Relaxed point defects in CuPSe2 (Pbcn)

Each is one defect in a periodic cell, named by the atoms that it adds and removes. Nearby atoms may have rearranged, and its site needn't be the most stable one. Unless it was free, the lattice is the bulk crystal's, which may come from another functional.

One Se vacancy (Cu16P16Se31, charge -2), loosely relaxed in r2SCAN+rVV10:
63
Lattice="0 7.2797 -6.1606 0 7.2797 6.1606 15.3172 0 0" pbc="T T T"
Cu 12.503 7.953 -3.928
Cu 10.365 4.554 -3.711
P 12.555 4.607 -3.624
P 10.387 8.265 -3.648
Se 1.627 4.497 -3.542
Se 5.994 8.141 -3.549
Se 6.039 4.643 -3.384
Se 1.552 8.29 -3.372
Se 13.766 6.317 -2.795
Se 9.306 9.969 -2.74
Se 9.286 6.442 -2.62
P 4.861 6.339 -2.5
P 2.74 9.981 -2.491
Cu 2.686 6.393 -2.436
Cu 4.925 10.02 -2.439
Cu 12.594 6.45 -0.688
P 12.737 10.004 -0.739
Cu 10.375 2.742 -0.631
P 12.568 2.748 -0.576
P 10.439 6.364 -0.588
Cu 10.529 10.033 -0.554
P 10.47 13.615 -0.581
Cu 12.658 13.66 -0.625
Se 1.621 2.814 -0.481
Se 5.987 6.444 -0.473
Se 1.594 10.081 -0.479
Se 5.984 13.729 -0.48
Se 6.041 2.659 -0.287
Se 1.569 6.305 -0.294
Se 6.058 9.933 -0.296
Se 1.57 13.574 -0.292
Se 13.768 1.052 0.323
Se 9.296 4.672 0.329
Se 13.747 8.259 0.347
Se 9.288 11.923 0.287
Se 13.614 4.562 0.375
Se 9.301 0.861 0.466
Se 9.333 8.165 0.485
Se 13.618 11.701 0.47
Cu 2.68 0.928 0.648
P 4.856 0.973 0.584
P 2.729 4.611 0.594
Cu 4.912 4.56 0.644
Cu 2.693 8.21 0.642
P 4.868 8.254 0.582
Cu 4.928 11.837 0.634
P 2.741 11.882 0.58
Cu 10.571 4.547 2.435
P 12.769 4.231 2.539
Cu 12.629 8.08 2.459
P 10.474 8.214 2.508
Se 1.579 4.489 2.619
Se 5.997 8.132 2.615
Se 6.046 4.635 2.779
Se 1.58 8.278 2.785
Se 13.724 6.153 3.381
Se 9.266 9.91 3.385
Se 9.373 6.383 3.536
Se 13.624 10.05 3.547
P 4.859 6.325 3.656
Cu 2.683 6.365 3.723
P 2.761 9.971 3.664
Cu 4.945 10.015 3.72

One Se vacancy (Cu16P16Se31, charge -1, atomic moments summing to 0.6 μB), relaxed in r2SCAN+rVV10:
63
Lattice="0 7.2797 -6.1606 0 7.2797 6.1606 15.3172 0 0" pbc="T T T"
Cu 12.511 7.93 -3.943
Cu 10.368 4.543 -3.72
P 10.392 8.256 -3.653
P 12.553 4.582 -3.644
Se 1.647 4.494 -3.542
Se 5.998 8.131 -3.548
Se 6.047 4.637 -3.382
Se 1.565 8.284 -3.372
Se 13.724 6.282 -2.758
Se 9.254 9.946 -2.762
Se 9.314 6.429 -2.606
P 4.871 6.333 -2.499
P 2.756 9.972 -2.496
Cu 2.696 6.39 -2.431
Cu 4.942 10.014 -2.439
P 12.677 10.025 -0.757
Cu 10.373 2.737 -0.632
P 12.56 2.731 -0.556
P 10.44 6.338 -0.567
Cu 12.609 6.403 -0.622
Cu 10.471 10.019 -0.628
P 10.472 13.617 -0.565
Cu 12.661 13.684 -0.607
Se 1.639 2.81 -0.476
Se 5.994 6.443 -0.475
Se 1.622 10.086 -0.482
Se 5.991 13.724 -0.478
Se 6.053 2.651 -0.293
Se 1.577 6.297 -0.289
Se 6.066 9.93 -0.297
Se 1.582 13.575 -0.291
Se 13.787 1.059 0.328
Se 9.266 4.652 0.317
Se 13.741 8.295 0.274
Se 9.291 11.916 0.283
Se 13.632 11.716 0.445
Se 9.305 0.851 0.475
Se 13.637 4.513 0.472
Se 9.327 8.152 0.473
Cu 2.695 0.924 0.649
P 4.871 0.966 0.583
P 2.753 4.61 0.59
Cu 4.939 4.555 0.64
Cu 2.701 8.206 0.64
P 4.876 8.25 0.579
Cu 4.942 11.832 0.635
P 2.755 11.882 0.58
Cu 10.449 4.544 2.438
Cu 12.631 8.156 2.404
P 10.46 8.23 2.491
P 12.649 4.377 2.583
Se 1.618 4.484 2.62
Se 5.993 8.126 2.614
Se 6.056 4.632 2.782
Se 1.585 8.274 2.783
Se 13.694 6.222 3.373
Se 9.266 9.917 3.384
Se 9.373 6.416 3.551
Se 13.644 10.063 3.556
P 4.871 6.323 3.658
Cu 2.695 6.37 3.724
P 2.764 9.968 3.664
Cu 4.948 10.013 3.72

One Se vacancy (Cu16P16Se31, charge +1, atomic moments summing to 0.7 μB), relaxed in r2SCAN+rVV10:
63
Lattice="0 7.2797 -6.1606 0 7.2797 6.1606 15.3172 0 0" pbc="T T T"
Cu 12.484 7.886 -3.96
Cu 10.377 4.548 -3.711
P 10.363 8.231 -3.667
P 12.56 4.587 -3.633
Se 1.664 4.48 -3.548
Se 6.008 8.119 -3.54
Se 6.067 4.62 -3.386
Se 1.602 8.268 -3.382
Se 13.738 6.278 -2.76
Se 9.231 9.933 -2.755
Se 9.296 6.409 -2.593
P 4.893 6.314 -2.497
P 2.777 9.956 -2.499
Cu 2.706 6.37 -2.441
Cu 4.955 10.007 -2.435
P 12.589 10.054 -0.67
Cu 10.38 2.714 -0.631
P 12.559 2.715 -0.555
P 10.439 6.332 -0.574
Cu 12.638 6.425 -0.646
Cu 10.387 10.017 -0.634
Cu 12.628 13.721 -0.581
Se 1.658 2.799 -0.478
Se 6.009 6.424 -0.469
Se 1.655 10.075 -0.485
Se 6.005 13.707 -0.474
P 10.434 13.66 -0.547
Se 6.065 2.644 -0.292
Se 1.594 6.282 -0.296
Se 6.08 9.918 -0.295
Se 1.597 13.562 -0.293
Se 13.72 8.345 0.218
Se 13.79 1.067 0.344
Se 9.298 4.63 0.312
Se 9.306 11.927 0.302
Se 13.642 11.754 0.428
Se 9.24 0.865 0.481
Se 13.631 4.517 0.505
Se 9.314 8.137 0.464
Cu 2.707 0.913 0.635
P 4.895 0.952 0.586
Cu 4.941 4.543 0.647
P 2.764 4.596 0.59
Cu 2.708 8.19 0.634
P 4.897 8.234 0.58
Cu 4.948 11.817 0.637
P 2.771 11.87 0.578
Cu 10.359 4.528 2.449
Cu 12.645 8.262 2.382
P 12.559 4.506 2.538
P 10.434 8.231 2.48
Se 1.649 4.471 2.622
Se 6.007 8.12 2.616
Se 6.072 4.621 2.78
Se 1.608 8.264 2.779
Se 13.608 6.271 3.363
Se 9.283 9.922 3.387
Se 9.361 6.432 3.554
Se 13.704 10.104 3.565
P 4.896 6.315 3.66
Cu 2.708 6.364 3.721
P 2.778 9.961 3.661
Cu 4.955 10.006 3.724

One Cu vacancy (Cu15P16Se32, charge -1), loosely relaxed in r2SCAN+rVV10:
63
Lattice="0 7.2797 -6.1606 0 7.2797 6.1606 15.3172 0 0" pbc="T T T"
Cu 10.362 4.543 -3.718
P 12.552 4.622 -3.652
Se 1.64 4.489 -3.555
Se 6.007 8.123 -3.556
P 10.514 8.231 -3.645
Se 6.064 4.631 -3.388
Se 1.595 8.27 -3.388
Se 13.634 6.339 -2.826
Se 9.269 9.913 -2.781
Se 9.332 6.441 -2.605
Se 13.623 10.043 -2.633
P 4.886 6.322 -2.504
P 2.769 9.964 -2.503
Cu 2.709 6.371 -2.444
Cu 4.949 10.011 -2.445
P 12.562 2.637 -0.574
Cu 10.374 2.731 -0.641
P 10.439 6.311 -0.577
Cu 12.621 6.356 -0.649
Cu 10.372 10.015 -0.633
P 12.558 9.987 -0.612
P 10.435 13.599 -0.571
Cu 12.612 13.669 -0.634
Se 1.635 2.792 -0.48
Se 6.016 6.433 -0.483
Se 1.638 10.073 -0.482
Se 6.017 13.715 -0.481
Se 6.07 2.643 -0.304
Se 1.585 6.284 -0.304
Se 6.068 9.924 -0.302
Se 1.588 13.565 -0.304
Se 9.244 4.632 0.299
Se 13.713 8.281 0.287
Se 9.237 11.915 0.301
Se 13.693 1.005 0.351
Se 9.347 0.84 0.499
Se 13.67 4.478 0.469
Se 9.316 8.125 0.479
Se 13.668 11.778 0.471
Cu 2.711 0.91 0.632
P 4.887 0.957 0.57
Cu 4.947 4.548 0.632
P 2.767 4.596 0.572
Cu 2.708 8.189 0.634
P 4.884 8.236 0.568
Cu 4.948 11.83 0.634
P 2.768 11.876 0.572
Cu 10.365 4.548 2.443
Cu 12.609 8.191 2.443
P 12.552 4.569 2.504
P 10.433 8.237 2.503
Se 1.643 4.482 2.605
Se 6.005 8.122 2.603
Se 6.063 4.63 2.772
Se 1.602 8.269 2.773
Se 13.722 6.285 3.38
Se 9.245 9.925 3.382
Se 13.674 10.075 3.543
Se 9.319 6.432 3.552
P 4.886 6.322 3.659
Cu 2.709 6.367 3.717
P 2.769 9.97 3.66
Cu 4.951 10.011 3.714

One P vacancy (Cu16P15Se32, charge -3), loosely relaxed in r2SCAN+rVV10:
63
Lattice="0 7.2797 -6.1606 0 7.2797 6.1606 15.3172 0 0" pbc="T T T"
Cu 10.531 4.6 -3.772
P 10.422 8.232 -3.766
P 12.729 4.688 -3.706
Cu 12.604 8.234 -3.655
Se 1.563 4.498 -3.527
Se 5.966 8.137 -3.517
Se 5.988 4.646 -3.375
Se 1.544 8.289 -3.378
Se 9.191 9.903 -2.915
Se 9.39 6.414 -2.665
Se 13.753 6.373 -2.625
P 4.799 6.332 -2.479
P 2.701 9.978 -2.456
Cu 2.616 6.384 -2.404
Cu 4.881 10.031 -2.417
Se 13.028 10.035 -2.146
Cu 10.823 10.037 -1.018
P 10.546 13.592 -0.653
Cu 10.436 2.714 -0.647
P 10.559 6.31 -0.621
Cu 12.71 13.597 -0.575
P 12.627 2.678 -0.524
Se 1.599 2.788 -0.458
Se 5.947 6.446 -0.463
Cu 12.716 6.376 -0.5
Se 1.492 10.067 -0.47
Se 5.955 13.707 -0.475
Se 6.04 2.653 -0.293
Se 1.491 6.279 -0.258
Se 6.022 9.931 -0.276
Se 1.559 13.584 -0.284
Se 9.234 4.662 0.167
Se 9.547 11.785 0.16
Se 13.903 8.249 0.298
Se 9.579 8.254 0.312
Se 9.303 0.792 0.377
Se 13.749 0.968 0.376
P 4.861 0.968 0.597
Se 13.671 4.436 0.572
Cu 4.893 4.54 0.649
P 2.713 4.592 0.588
Cu 2.625 8.199 0.634
P 4.805 8.257 0.581
Cu 4.865 11.827 0.642
Se 13.755 11.757 0.555
P 2.677 11.859 0.591
Cu 2.691 0.918 0.655
Cu 10.276 4.574 2.323
Cu 12.798 8.172 2.348
P 10.625 8.259 2.403
Se 1.582 4.479 2.634
P 12.457 4.459 2.583
Se 5.937 8.135 2.614
Se 6.018 4.634 2.792
Se 1.524 8.276 2.782
Se 9.432 9.951 3.297
Se 13.689 6.187 3.41
Se 9.385 6.488 3.466
Se 13.695 10.076 3.594
P 4.815 6.321 3.664
Cu 2.634 6.375 3.723
P 2.706 9.97 3.676
Cu 4.886 10.023 3.736

One P vacancy (Cu16P15Se32, charge -2, atomic moments summing to 0.7 μB), loosely relaxed in r2SCAN+rVV10:
63
Lattice="0 7.2797 -6.1606 0 7.2797 6.1606 15.3172 0 0" pbc="T T T"
Cu 10.517 4.596 -3.761
P 10.416 8.223 -3.773
P 12.71 4.69 -3.708
Cu 12.602 8.2 -3.708
Se 1.567 4.487 -3.535
Se 5.969 8.13 -3.522
Se 6.003 4.643 -3.373
Se 1.549 8.287 -3.368
Se 9.206 9.898 -2.9
Se 9.391 6.415 -2.649
Se 13.755 6.369 -2.637
P 4.815 6.331 -2.487
P 2.725 9.971 -2.468
Cu 2.628 6.372 -2.43
Cu 4.905 10.028 -2.424
Se 13.018 10.02 -2.208
Cu 10.832 10.029 -1.009
Cu 10.407 2.71 -0.641
P 10.543 6.3 -0.611
P 10.533 13.594 -0.637
Cu 12.702 13.606 -0.593
P 12.6 2.665 -0.532
Se 1.607 2.793 -0.456
Cu 12.724 6.359 -0.5
Se 5.95 6.451 -0.465
Se 1.541 10.084 -0.477
Se 5.959 13.708 -0.467
Se 6.038 2.657 -0.287
Se 1.528 6.281 -0.271
Se 6.026 9.932 -0.275
Se 1.566 13.584 -0.289
Se 9.222 4.66 0.183
Se 9.545 11.781 0.167
Se 13.761 0.975 0.35
Se 13.825 8.249 0.32
Se 9.59 8.257 0.323
Se 9.283 0.785 0.388
Se 13.742 11.774 0.548
P 4.862 0.97 0.597
Se 13.656 4.418 0.585
P 2.719 4.597 0.599
Cu 2.633 8.201 0.637
P 4.818 8.256 0.588
Cu 4.876 11.826 0.648
P 2.696 11.87 0.592
Cu 2.688 0.92 0.658
Cu 4.899 4.555 0.651
Cu 10.263 4.574 2.324
Cu 12.767 8.184 2.343
P 10.574 8.252 2.438
Se 1.597 4.479 2.637
P 12.445 4.49 2.589
Se 5.95 8.136 2.619
Se 6.03 4.637 2.79
Se 1.547 8.277 2.79
Se 9.4 9.954 3.306
Se 13.688 6.211 3.398
Se 9.371 6.475 3.478
Se 13.685 10.094 3.591
P 4.833 6.324 3.668
Cu 2.65 6.374 3.725
P 2.716 9.979 3.673
Cu 4.894 10.026 3.738

One interstitial Se atom (Cu16P16Se33, charge -2), relaxed in r2SCAN+rVV10:
65
Lattice="0 7.2797 -6.1606 0 7.2797 6.1606 15.3172 0 0" pbc="T T T"
Se 1.493 4.476 -3.691
Cu 10.46 4.546 -3.701
Se 6.047 8.2 -3.687
Cu 12.797 8.178 -3.702
P 12.635 4.603 -3.624
P 10.617 8.239 -3.581
Se 5.962 4.647 -3.511
Se 1.516 8.249 -3.457
P 4.713 6.325 -2.652
Se 13.825 6.273 -2.707
P 2.73 9.935 -2.612
Cu 4.877 10.007 -2.565
Cu 2.537 6.282 -2.504
Se 9.494 6.468 -2.527
Se 9.686 9.926 -2.479
Se 13.731 10.092 -2.527
Se 5.713 2.641 -0.633
Se 1.591 2.811 -0.617
Se 5.881 6.411 -0.646
Cu 12.746 6.414 -0.563
Se 1.606 10.066 -0.585
Cu 12.79 13.562 -0.584
Se 5.866 13.742 -0.624
Cu 10.456 2.737 -0.527
P 12.61 2.669 -0.499
P 10.577 6.371 -0.505
P 10.616 13.613 -0.466
Se 1.473 6.275 -0.355
Se 5.988 9.918 -0.421
P 12.697 9.97 -0.433
Se 1.497 13.545 -0.416
Cu 10.558 10.016 -0.291
Se 13.85 0.987 0.304
Se 9.317 4.671 0.343
P 4.735 0.957 0.425
P 4.818 8.206 0.432
Se 13.908 8.271 0.368
Se 9.335 11.948 0.36
Cu 2.553 0.902 0.522
Se 13.76 4.475 0.525
P 2.699 4.601 0.475
Cu 4.865 4.561 0.523
Cu 2.633 8.175 0.524
Cu 4.869 11.825 0.515
P 2.695 11.878 0.477
Se 9.27 0.935 0.58
Se 9.398 8.114 0.594
Se 13.871 11.763 0.576
Se 7.671 2.659 1.553
Se 5.916 8.105 2.446
Se 1.595 4.452 2.512
Cu 10.461 4.561 2.463
P 12.632 4.604 2.541
Cu 12.709 8.167 2.472
P 10.528 8.208 2.59
Se 1.448 8.258 2.643
Se 5.979 4.657 2.671
Se 13.841 6.28 3.405
Cu 4.776 9.996 3.357
P 4.742 6.366 3.54
Se 9.384 9.931 3.468
P 2.641 9.959 3.475
Cu 2.573 6.393 3.596
Se 13.7 10.07 3.608
Se 9.476 6.415 3.664

One interstitial Se atom (Cu16P16Se33, charge -1, atomic moments summing to 0.6 μB), loosely relaxed in r2SCAN+rVV10:
65
Lattice="0 7.2797 -6.1606 0 7.2797 6.1606 15.3172 0 0" pbc="T T T"
Cu 10.436 4.533 -3.764
P 10.565 8.19 -3.751
Cu 12.735 8.157 -3.796
P 12.617 4.594 -3.714
Se 1.534 4.488 -3.58
Se 5.988 8.112 -3.514
Se 5.976 4.626 -3.387
Se 1.52 8.275 -3.373
Se 13.819 6.272 -2.825
Se 9.422 6.456 -2.655
Se 9.588 9.93 -2.702
Se 13.71 10.072 -2.66
P 4.731 6.296 -2.512
P 2.731 9.958 -2.513
Cu 2.56 6.335 -2.415
Cu 4.89 10.018 -2.446
Cu 10.446 2.738 -0.67
P 10.564 6.376 -0.652
Cu 12.73 6.422 -0.69
Cu 12.796 13.577 -0.7
P 12.607 2.674 -0.613
P 12.678 9.963 -0.577
P 10.62 13.573 -0.613
Se 1.604 2.802 -0.493
Se 5.913 6.422 -0.517
Cu 10.526 10 -0.492
Se 1.607 10.079 -0.492
Se 5.918 13.733 -0.49
Se 5.773 2.65 -0.424
Se 1.491 6.288 -0.262
Se 6.001 9.927 -0.302
Se 1.499 13.564 -0.301
Se 13.83 0.992 0.217
Se 9.313 4.676 0.211
Se 9.345 11.925 0.249
Se 13.872 8.279 0.273
Se 9.336 0.833 0.394
Se 13.736 4.486 0.415
Se 9.392 8.113 0.458
Se 13.826 11.749 0.473
Cu 2.607 0.902 0.637
P 4.779 0.918 0.602
P 2.708 4.614 0.579
Cu 2.639 8.193 0.636
P 4.821 8.225 0.556
Cu 4.869 11.83 0.634
P 2.695 11.886 0.575
Cu 4.875 4.592 0.678
Se 7.674 2.713 1.526
Cu 10.455 4.593 2.346
P 12.624 4.613 2.435
Cu 12.713 8.182 2.403
P 10.529 8.219 2.464
Se 1.598 4.475 2.609
Se 5.947 8.104 2.571
Se 6.007 4.669 2.81
Se 1.474 8.265 2.756
Se 13.847 6.279 3.301
Se 9.342 9.911 3.348
Se 9.438 6.427 3.541
Cu 4.813 9.976 3.528
Se 13.72 10.08 3.514
P 2.662 9.96 3.607
Cu 2.593 6.4 3.723
P 4.761 6.379 3.68

One interstitial Cu atom (Cu17P16Se32, charge +1), loosely relaxed in r2SCAN+rVV10:
65
Lattice="0 7.2797 -6.1606 0 7.2797 6.1606 15.3172 0 0" pbc="T T T"
Cu 10.415 4.588 -3.7
Cu 12.628 8.187 -3.696
Se 1.622 4.523 -3.577
P 12.59 4.592 -3.633
Se 6.007 8.141 -3.558
P 10.459 8.249 -3.581
Se 6.074 4.645 -3.388
Se 1.583 8.288 -3.386
Se 13.748 6.293 -2.751
Se 9.234 9.914 -2.739
Se 9.32 6.429 -2.577
Se 13.694 10.059 -2.571
P 4.88 6.331 -2.511
P 2.769 9.983 -2.513
Cu 2.706 6.39 -2.447
Cu 4.95 10.024 -2.443
Cu 8.078 2.575 -0.653
Cu 10.491 2.744 -0.62
P 10.446 6.317 -0.562
Cu 12.62 6.351 -0.622
Cu 10.369 9.974 -0.612
P 10.483 13.545 -0.571
Cu 12.654 13.639 -0.63
P 12.641 2.677 -0.549
Se 1.659 2.8 -0.482
Se 5.999 6.455 -0.488
P 12.554 9.949 -0.549
Se 1.651 10.089 -0.488
Se 6.015 13.727 -0.492
Se 5.814 2.706 -0.354
Se 1.56 6.314 -0.318
Se 6.067 9.937 -0.305
Se 1.57 13.572 -0.319
Se 13.769 0.971 0.338
Se 13.731 8.259 0.321
Se 9.277 11.894 0.324
Se 9.265 4.623 0.372
Se 9.358 0.788 0.521
Se 13.713 4.488 0.51
Se 9.314 8.099 0.523
Se 13.689 11.75 0.497
Cu 2.687 0.899 0.636
P 4.854 0.881 0.606
P 2.726 4.637 0.576
Cu 2.698 8.202 0.631
P 4.874 8.255 0.559
Cu 4.947 11.835 0.638
P 2.762 11.896 0.563
Cu 4.9 4.649 0.691
Cu 10.41 4.499 2.501
P 12.587 4.575 2.535
P 10.45 8.179 2.537
Cu 12.621 8.168 2.464
Se 1.632 4.505 2.614
Se 5.992 8.139 2.593
Se 6.064 4.648 2.783
Se 1.552 8.271 2.756
Se 13.759 6.28 3.398
Se 9.274 9.953 3.355
P 4.873 6.343 3.645
Se 9.326 6.404 3.585
P 2.705 9.986 3.612
Cu 4.873 10.027 3.587
Se 13.699 10.056 3.561
Cu 2.7 6.394 3.71

One interstitial P atom (Cu16P17Se32, charge +3), loosely relaxed in r2SCAN+rVV10:
65
Lattice="0 7.2797 -6.1606 0 7.2797 6.1606 15.3172 0 0" pbc="T T T"
Cu 12.619 8.148 -3.756
Cu 10.363 4.52 -3.716
P 10.446 8.172 -3.692
Se 1.653 4.499 -3.572
P 12.554 4.571 -3.64
Se 6.102 8.286 -3.577
Se 6.048 4.611 -3.385
Se 1.552 8.278 -3.394
Se 13.715 6.277 -2.765
Se 9.348 9.918 -2.716
Se 9.304 6.418 -2.629
Se 13.653 10.049 -2.633
Cu 2.691 6.405 -2.472
P 2.734 9.968 -2.498
P 4.857 6.185 -2.401
Cu 4.903 10.057 -2.402
Cu 10.414 2.772 -0.67
P 10.457 13.491 -0.672
P 12.586 2.686 -0.582
P 10.427 6.364 -0.598
Cu 12.609 6.378 -0.636
P 12.58 9.975 -0.58
Cu 12.627 13.68 -0.607
Se 1.65 2.771 -0.463
Se 5.982 6.379 -0.45
Cu 10.392 9.98 -0.49
Se 1.622 10.063 -0.481
Se 6.02 13.696 -0.462
Se 5.975 2.626 -0.394
Se 1.647 6.29 -0.326
Se 6.093 9.891 -0.309
Se 1.601 13.55 -0.311
Se 13.777 1.002 0.298
Se 9.227 4.644 0.26
Se 13.728 8.277 0.302
Se 9.259 11.912 0.299
Se 9.211 0.999 0.501
Se 13.69 4.504 0.483
Se 9.266 8.107 0.484
Se 13.666 11.775 0.493
P 4.879 0.908 0.598
P 2.762 4.576 0.583
Cu 2.71 8.192 0.641
P 4.893 8.225 0.578
P 2.764 11.846 0.551
Cu 4.956 11.795 0.629
Cu 2.704 0.877 0.656
Cu 4.948 4.495 0.704
P 7.655 2.553 1.559
Cu 10.365 4.514 2.355
Cu 12.614 8.192 2.431
P 12.552 4.576 2.488
P 10.43 8.229 2.495
Se 1.632 4.505 2.602
Se 6.055 8.104 2.593
Se 6.082 4.634 2.802
Se 1.58 8.26 2.761
Se 13.661 6.296 3.409
Se 9.24 9.903 3.393
Se 9.342 6.392 3.518
Se 13.686 10.064 3.548
P 2.717 9.97 3.649
Cu 4.899 9.962 3.556
Cu 2.706 6.381 3.721
P 4.888 6.372 3.68

One interstitial P atom (Cu16P17Se32, charge +1), loosely relaxed in r2SCAN+rVV10:
65
Lattice="0 7.2797 -6.1606 0 7.2797 6.1606 15.3172 0 0" pbc="T T T"
Cu 12.559 8.371 -3.751
Cu 10.357 4.552 -3.723
P 12.535 4.66 -3.656
P 10.337 8.179 -3.596
Se 1.673 4.513 -3.522
Se 6.004 8.148 -3.521
Se 6.073 4.662 -3.36
Se 1.606 8.306 -3.368
Se 13.673 6.398 -2.801
Se 9.256 9.943 -2.755
Se 9.255 6.394 -2.566
P 4.886 6.349 -2.47
P 2.787 9.993 -2.474
Se 13.79 10.149 -2.485
Cu 2.702 6.407 -2.412
Cu 4.966 10.042 -2.415
Cu 10.365 2.644 -0.702
P 10.441 6.31 -0.574
Cu 12.614 6.368 -0.632
Cu 10.408 9.989 -0.631
Cu 12.604 13.586 -0.574
Se 1.678 2.823 -0.454
Se 6.024 6.455 -0.454
P 12.592 9.941 -0.528
P 10.412 13.546 -0.531
Se 6.026 13.735 -0.457
Se 1.67 10.102 -0.448
Se 6.088 2.67 -0.275
Se 1.579 6.296 -0.269
Se 6.083 9.939 -0.271
Se 1.604 13.589 -0.276
Se 13.786 1.013 0.24
Se 9.327 4.6 0.345
Se 13.8 8.235 0.274
Se 9.224 11.865 0.299
Se 9.234 0.769 0.514
Se 9.292 8.107 0.468
Se 13.695 11.748 0.522
P 4.903 0.98 0.594
Se 13.612 4.475 0.572
P 2.79 4.625 0.597
Cu 2.711 8.2 0.648
P 4.892 8.254 0.598
P 2.787 11.905 0.604
Cu 2.724 0.93 0.655
Cu 4.966 4.576 0.661
Cu 4.966 11.85 0.656
P 12.045 2.796 0.791
P 10.468 8.202 2.421
Cu 12.703 8.193 2.422
Cu 10.531 4.508 2.487
Se 1.676 4.511 2.629
Se 6.006 8.143 2.633
P 12.719 4.755 2.701
Se 6.082 4.656 2.8
Se 1.618 8.304 2.802
Se 9.26 9.893 3.322
Se 9.386 6.41 3.546
Se 13.935 6.4 3.525
Se 13.745 10.222 3.53
P 4.894 6.343 3.685
Cu 2.716 6.399 3.742
P 2.796 9.994 3.684
Cu 4.97 10.04 3.741
P 12.287 8.907 4.749

One interstitial P atom (Cu16P17Se32, charge +2, atomic moments summing to 0.6 μB), loosely relaxed in r2SCAN+rVV10:
65
Lattice="0 7.2797 -6.1606 0 7.2797 6.1606 15.3172 0 0" pbc="T T T"
Cu 10.368 4.489 -3.771
Cu 12.617 8.131 -3.781
P 12.552 4.551 -3.683
P 10.446 8.13 -3.742
Se 1.633 4.509 -3.573
Se 6.104 8.306 -3.565
Se 6.041 4.624 -3.381
Se 1.566 8.278 -3.368
Se 13.7 6.259 -2.788
Se 9.352 9.892 -2.748
Se 9.314 6.389 -2.647
Se 13.647 10.034 -2.647
Cu 2.693 6.389 -2.452
P 2.755 9.977 -2.488
P 4.86 6.195 -2.389
Cu 4.922 10.085 -2.383
Cu 10.393 2.719 -0.654
P 12.567 2.66 -0.594
P 10.428 6.345 -0.608
Cu 12.607 6.365 -0.643
P 12.568 9.951 -0.6
P 10.482 13.532 -0.633
Cu 12.661 13.625 -0.641
Se 1.662 2.785 -0.461
Cu 10.384 10 -0.492
Se 1.625 10.068 -0.478
Se 6.009 13.731 -0.454
Se 5.952 2.664 -0.38
Se 5.987 6.394 -0.436
Se 1.629 6.292 -0.313
Se 6.091 9.915 -0.284
Se 1.59 13.567 -0.3
Se 13.772 0.982 0.269
Se 9.266 4.613 0.277
Se 13.728 8.258 0.281
Se 9.226 11.918 0.272
Se 9.217 0.9 0.459
Se 13.672 4.475 0.464
Se 9.279 8.091 0.465
Se 13.696 11.732 0.467
P 4.878 0.943 0.615
P 2.764 4.593 0.6
Cu 2.709 8.196 0.641
P 4.891 8.241 0.591
Cu 4.942 11.826 0.634
P 2.756 11.864 0.554
Cu 2.703 0.882 0.671
Cu 4.948 4.539 0.748
P 7.663 2.611 1.623
Cu 10.37 4.551 2.423
Cu 12.614 8.168 2.42
P 12.556 4.578 2.482
P 10.433 8.213 2.491
Se 1.639 4.507 2.615
Se 6.039 8.127 2.605
Se 6.105 4.668 2.83
Se 1.561 8.277 2.759
Se 13.723 6.273 3.367
Se 9.256 9.901 3.383
Se 9.327 6.419 3.538
Se 13.671 10.044 3.531
P 2.711 9.98 3.642
Cu 4.887 9.98 3.582
Cu 2.695 6.4 3.719
P 4.872 6.395 3.7

Se in place of one Cu atom (Cu15P16Se33, charge +1), relaxed in r2SCAN+rVV10:
64
Lattice="0 7.2797 -6.1606 0 7.2797 6.1606 15.3172 0 0" pbc="T T T"
Cu 10.252 4.464 -3.764
P 12.422 4.568 -3.734
Se 1.669 4.513 -3.556
P 9.885 8.02 -3.646
Se 5.988 8.128 -3.556
Se 6.055 4.625 -3.399
Se 1.614 8.282 -3.397
Se 12.08 8.388 -3.391
Se 13.486 6.432 -2.863
Se 9.093 9.892 -2.786
Se 9.106 6.198 -2.505
P 4.892 6.321 -2.502
P 2.777 9.982 -2.511
Se 14.077 10.37 -2.45
Cu 2.717 6.383 -2.443
Cu 4.951 10.023 -2.447
Cu 10.44 9.988 -0.728
P 12.65 10.021 -0.652
Cu 10.46 2.656 -0.571
Cu 12.624 6.343 -0.617
P 10.458 13.572 -0.578
Cu 12.626 13.711 -0.597
P 12.653 2.603 -0.541
Se 1.665 2.818 -0.484
P 10.438 6.263 -0.534
Se 6.014 6.441 -0.482
Se 1.684 10.083 -0.473
Se 6.003 13.719 -0.496
Se 6.059 2.654 -0.307
Se 1.593 6.305 -0.313
Se 6.064 9.934 -0.304
Se 1.592 13.576 -0.315
Se 14.042 0.988 -0.003
Se 9.254 11.863 0.225
Se 13.748 8.293 0.253
Se 9.163 0.805 0.38
Se 9.333 4.565 0.384
Se 13.718 4.487 0.467
Se 9.359 8.116 0.46
Se 13.659 11.798 0.503
Cu 2.711 0.919 0.627
P 4.887 0.959 0.561
P 2.781 4.617 0.552
Cu 4.953 4.563 0.63
Cu 2.72 8.193 0.64
P 4.897 8.239 0.574
Cu 4.948 11.842 0.63
P 2.774 11.9 0.568
Cu 12.686 8.282 2.387
Cu 10.528 4.371 2.515
P 12.715 4.59 2.546
P 10.505 8.215 2.486
Se 1.668 4.508 2.585
Se 6.012 8.128 2.604
Se 6.058 4.641 2.768
Se 1.592 8.289 2.764
Se 13.711 6.407 3.402
Se 9.43 6.353 3.513
Se 9.286 9.829 3.457
P 4.882 6.336 3.646
P 2.77 9.976 3.649
Se 13.664 10.214 3.555
Cu 2.704 6.389 3.704
Cu 4.947 10.01 3.712
